Relaxed structures: Fm-3m Ag(100) on P-3m1 La2O2S(0001)

5 cells of Ag(100) on 3 of La2O2S(0001), with [001] along [11-20]; the film is strained by +2.9% and −1.0% in the plane and −1.1% along its normal. The learned potential PET-MAD placed the film on the substrate, for up to three pairs of terminations. DFT then relaxed up to 6 Å on each side of the interface, with the rest of the substrate held and the rest of the film rigid, and the same atoms of each slab alone.

The strained slab of Fm-3m Ag(100) alone (Ag30), relaxed in r2SCAN+rVV10:
30
Lattice="4.0424 0 0 -2.0212 10.5025 0 0 0 23.04" pbc="T T F"
Ag 2.017 1.789 6.529
Ag -0.004 3.89 6.529
Ag 2.017 5.99 6.529
Ag -0.004 8.091 6.529
Ag 2.017 10.191 6.529
Ag -0.004 1.789 8.503
Ag 2.017 3.889 8.503
Ag -0.004 5.99 8.503
Ag 2.017 8.09 8.503
Ag -0.004 10.191 8.503
Ag 2.018 1.789 10.5
Ag -0.003 3.889 10.5
Ag 2.018 5.99 10.5
Ag -0.003 8.09 10.5
Ag 2.018 10.191 10.5
Ag -0.002 1.789 12.528
Ag 2.019 3.889 12.528
Ag -0.002 5.99 12.528
Ag 2.019 8.09 12.528
Ag -0.002 10.191 12.528
Ag 2.016 1.786 14.554
Ag -0.005 3.887 14.554
Ag 2.016 5.987 14.554
Ag -0.005 8.088 14.554
Ag 2.017 10.188 14.554
Ag -0.006 1.788 16.535
Ag 2.015 3.889 16.535
Ag -0.006 5.989 16.535
Ag 2.015 8.09 16.535
Ag -0.006 10.19 16.535
